Relaxed point defects in MgCsCl3 (P63/mmc)

Each is one defect in a periodic cell, named by the atoms that it adds and removes. Nearby atoms may have rearranged, and its site needn't be the most stable one. Unless it was free, the lattice is the bulk crystal's, which may come from another functional.

One Cl vacancy (Cl35Cs12Mg12, charge +1), relaxed in r2SCAN+rVV10:
59
Lattice="0 0 -12.2545 0 -12.441 0 -10.7742 -6.2205 0" pbc="T T T"
Cl -8.882 -13.5 -10.723
Cl -5.47 -13.396 -10.722
Cl -1.656 -13.196 -10.729
Cs -10.772 -10.459 -10.724
Cl -7.254 -10.486 -10.724
Cs -3.734 -10.317 -10.727
Cl -1.887 -7.277 -10.725
Cl -5.3 -7.173 -10.724
Cl -9.116 -6.984 -10.73
Cl -3.513 -4.264 -10.725
Cs -7.038 -4.099 -10.72
Mg -7.196 -12.457 -9.188
Mg -3.573 -6.235 -9.189
Mg -10.773 -6.453 -9.059
Cl -9.115 -17.677 -7.739
Cl -7.191 -14.413 -7.652
Cl -8.881 -11.459 -7.66
Cl -5.481 -11.467 -7.669
Cl -1.659 -11.46 -7.736
Cl -3.58 -8.192 -7.654
Cl -5.291 -5.247 -7.67
Cl -1.89 -5.237 -7.66
Cs -3.627 -14.526 -7.589
Cs -7.145 -8.305 -7.592
Cl 0 -2.053 -7.573
Cs 0.001 -8.237 -7.511
Mg -7.176 -12.436 -6.13
Mg 0.001 -12.401 -6.11
Mg -3.595 -6.216 -6.131
Cl -10.771 -16.659 -4.603
Cs -7.158 -16.571 -4.595
Cl -8.875 -13.419 -4.596
Cl -5.477 -13.412 -4.596
Cl -1.702 -13.372 -4.602
Cl -7.189 -10.474 -4.595
Cs -10.773 -10.379 -4.597
Cs -3.613 -10.351 -4.597
Cl -5.294 -7.191 -4.597
Cl -1.897 -7.198 -4.596
Cl -9.067 -7.147 -4.602
Cl -3.582 -4.253 -4.597
Mg -7.177 -12.437 -3.062
Mg 0.001 -12.4 -3.096
Mg -3.595 -6.215 -3.063
Cs 0.001 -8.236 -1.686
Cs -3.625 -14.526 -1.606
Cl -10.77 -8.273 -1.634
Cs -7.145 -8.305 -1.605
Cl -9.113 -17.679 -1.467
Cl -7.191 -14.414 -1.539
Cl -8.88 -11.459 -1.531
Cl -5.481 -11.467 -1.523
Cl -1.659 -11.459 -1.47
Cl -3.578 -8.192 -1.54
Cl -5.29 -5.246 -1.523
Cl -1.889 -5.238 -1.532
Mg -10.772 -6.452 -0.146
Mg -7.196 -12.458 -0.004
Mg -3.573 -6.235 -0.004

One Cl vacancy (Cl35Cs12Mg12, charge -1), relaxed in r2SCAN+rVV10:
59
Lattice="0 0 -12.2545 0 -12.441 0 -10.7742 -6.2205 0" pbc="T T T"
Mg -10.768 -18.411 -12.097
Cl -5.518 -13.498 -10.724
Cl -8.899 -13.437 -10.722
Cl -7.137 -10.532 -10.725
Cs -3.476 -10.467 -10.727
Cs -10.772 -10.319 -10.725
Cl -8.917 -7.392 -10.738
Cl -5.256 -7.275 -10.726
Cl -1.868 -7.216 -10.723
Cl -3.635 -4.316 -10.726
Cs -7.295 -4.246 -10.723
Cl -1.854 -1.171 -10.731
Mg -0.004 -12.167 -9.354
Mg -7.179 -12.467 -9.193
Mg -3.591 -6.25 -9.194
Cl -8.884 -11.469 -7.663
Cl -5.489 -11.462 -7.659
Cs -7.225 -8.278 -7.742
Cs 0.001 -8.315 -7.718
Cl -10.773 -8.086 -7.724
Cl -5.282 -5.242 -7.663
Cl -1.887 -5.248 -7.666
Cs -3.548 -2.058 -7.739
Cl -9.032 -17.621 -7.598
Cl -7.173 -14.408 -7.65
Cl -1.741 -11.4 -7.596
Cl -3.598 -8.189 -7.648
Mg -10.773 -18.646 -6.16
Mg -7.181 -12.443 -6.127
Mg -3.59 -6.222 -6.129
Cl -10.773 -16.69 -4.598
Cl -8.889 -13.417 -4.596
Cl -5.484 -13.427 -4.596
Cl -7.178 -10.481 -4.595
Cs -3.582 -10.378 -4.596
Cs -10.773 -10.337 -4.595
Cl -9.076 -7.205 -4.601
Cl -5.285 -7.209 -4.597
Cl -1.883 -7.198 -4.598
Cl -3.592 -4.26 -4.597
Cs -7.187 -4.158 -4.597
Cl -1.695 -0.985 -4.601
Mg -7.181 -12.445 -3.065
Mg -3.59 -6.223 -3.066
Mg -10.773 -18.649 -3.04
Cl -9.034 -17.626 -1.599
Cl -1.735 -11.405 -1.598
Cs -10.772 -14.54 -1.48
Cl -7.175 -14.411 -1.543
Cl -8.884 -11.471 -1.528
Cl -5.489 -11.464 -1.532
Cs -7.222 -8.282 -1.464
Cl -3.598 -8.191 -1.547
Cl -10.773 -8.096 -1.487
Cl -1.886 -5.25 -1.529
Cl -5.281 -5.245 -1.531
Cs -3.549 -2.06 -1.461
Mg -7.18 -12.469 0.001
Mg -3.59 -6.252 0

One Cl vacancy (Cl71Cs24Mg24, atomic moments summing to 0.2 μB), relaxed in r2SCAN+rVV10:
119
Lattice="7.1828 -12.441 6.1273 -14.3657 0 6.1273 -7.1828 -12.441 -6.1273" pbc="T T T"
Mg -7.183 -12.44 -6.074
Cl -8.919 -13.494 -4.595
Cl -5.447 -13.496 -4.595
Mg -7.182 -12.439 -3.118
Mg -3.591 -6.229 -3.063
Cl -8.874 -11.439 -1.563
Cl -5.489 -11.441 -1.563
Cl -3.598 -20.624 -1.537
Cl -5.294 -17.681 -1.53
Cl -1.898 -17.68 -1.531
Cs -10.762 -14.518 -1.527
Cs -3.599 -14.518 -1.53
Cl -14.365 -14.41 -1.532
Cl -7.183 -14.393 -1.544
Cl -16.064 -11.464 -1.533
Cl -12.666 -11.466 -1.531
Cs -7.186 -8.269 -1.472
Cl -3.587 -8.185 -1.526
Cl -5.286 -5.239 -1.531
Cl -1.889 -5.242 -1.534
Mg -10.766 -18.655 0
Mg -3.594 -18.669 -0.001
Mg -14.364 -12.445 -0.001
Mg -7.182 -12.432 -0.027
Mg 0 -12.448 -0.002
Mg -3.587 -6.221 0.001
Cs -3.584 -22.844 1.53
Cl -1.892 -19.661 1.533
Cl -12.463 -19.636 1.529
Cl -9.065 -19.631 1.53
Cl -5.292 -19.646 1.532
Cl -10.765 -16.693 1.531
Cl -3.59 -16.706 1.53
Cs -14.357 -16.584 1.522
Cs -7.179 -16.577 1.521
Cs -0.002 -16.59 1.529
Cl -16.058 -13.432 1.532
Cl -12.663 -13.426 1.533
Cl -8.878 -13.418 1.518
Cl -5.486 -13.42 1.519
Cl -1.699 -13.429 1.531
Cl 1.698 -13.428 1.53
Cl -14.367 -10.484 1.534
Cl -7.181 -10.482 1.523
Cl -0.001 -10.484 1.53
Cs -17.965 -10.404 1.532
Cs -10.778 -10.373 1.543
Cs -3.585 -10.379 1.543
Cl -12.483 -7.195 1.533
Cl -9.085 -7.196 1.533
Cl -5.287 -7.207 1.536
Cl -1.891 -7.207 1.535
Cl -10.785 -4.253 1.533
Cl -3.593 -4.266 1.533
Cs 0.002 -4.175 1.538
Cs -7.19 -4.143 1.544
Mg -10.764 -18.654 3.063
Mg -3.595 -18.666 3.064
Mg -14.365 -12.446 3.064
Mg -7.182 -12.444 3.055
Mg -0.001 -12.446 3.063
Mg -10.782 -6.216 3.064
Mg -3.588 -6.221 3.064
Mg 3.587 -6.221 3.062
Mg -7.183 -0.004 3.064
Cs -14.365 -20.708 4.536
Cs -7.184 -20.725 4.592
Cl -10.77 -20.618 4.588
Cl -3.6 -20.619 4.602
Cl -12.464 -17.673 4.592
Cl -9.07 -17.675 4.599
Cl -5.298 -17.675 4.591
Cl -1.904 -17.673 4.597
Cs -10.763 -14.518 4.59
Cs -3.605 -14.518 4.592
Cs 3.598 -14.517 4.594
Cl -14.361 -14.409 4.596
Cl -7.184 -14.403 4.593
Cl -0.006 -14.407 4.593
Cl -16.062 -11.466 4.597
Cl -12.664 -11.465 4.596
Cl -8.878 -11.463 4.593
Cl -5.487 -11.464 4.594
Cl -1.702 -11.462 4.593
Cl 1.695 -11.464 4.592
Cs -14.361 -8.29 4.602
Cs -7.181 -8.294 4.596
Cs -0.005 -8.286 4.592
Cl -10.776 -8.182 4.594
Cl -3.587 -8.18 4.599
Cl -12.477 -5.239 4.598
Cl -9.079 -5.24 4.594
Cl -5.284 -5.238 4.599
Cl -1.887 -5.237 4.595
Cs -10.785 -2.076 4.594
Mg -10.773 -18.667 6.127
Mg -3.604 -18.654 6.128
Mg -7.184 -12.443 6.133
Mg -0.002 -12.445 6.126
Mg -10.776 -6.221 6.127
Cs -10.782 -10.377 7.647
Cs -3.586 -10.369 7.644
Cl -12.476 -19.662 7.657
Cl -9.076 -19.648 7.658
Cl -10.778 -16.708 7.659
Cs -7.188 -16.579 7.662
Cl -8.881 -13.417 7.668
Cl -5.489 -13.418 7.668
Cl -1.703 -13.424 7.657
Cl 1.692 -13.432 7.657
Cl -7.183 -10.481 7.664
Cl 0.003 -10.482 7.656
Cl -12.474 -7.207 7.657
Cl -9.078 -7.207 7.656
Cl -10.769 -4.266 7.659
Mg -7.184 -12.432 9.216
Cl -7.183 -14.392 10.734
Cl -8.876 -11.438 10.755
Cl -5.491 -11.438 10.753
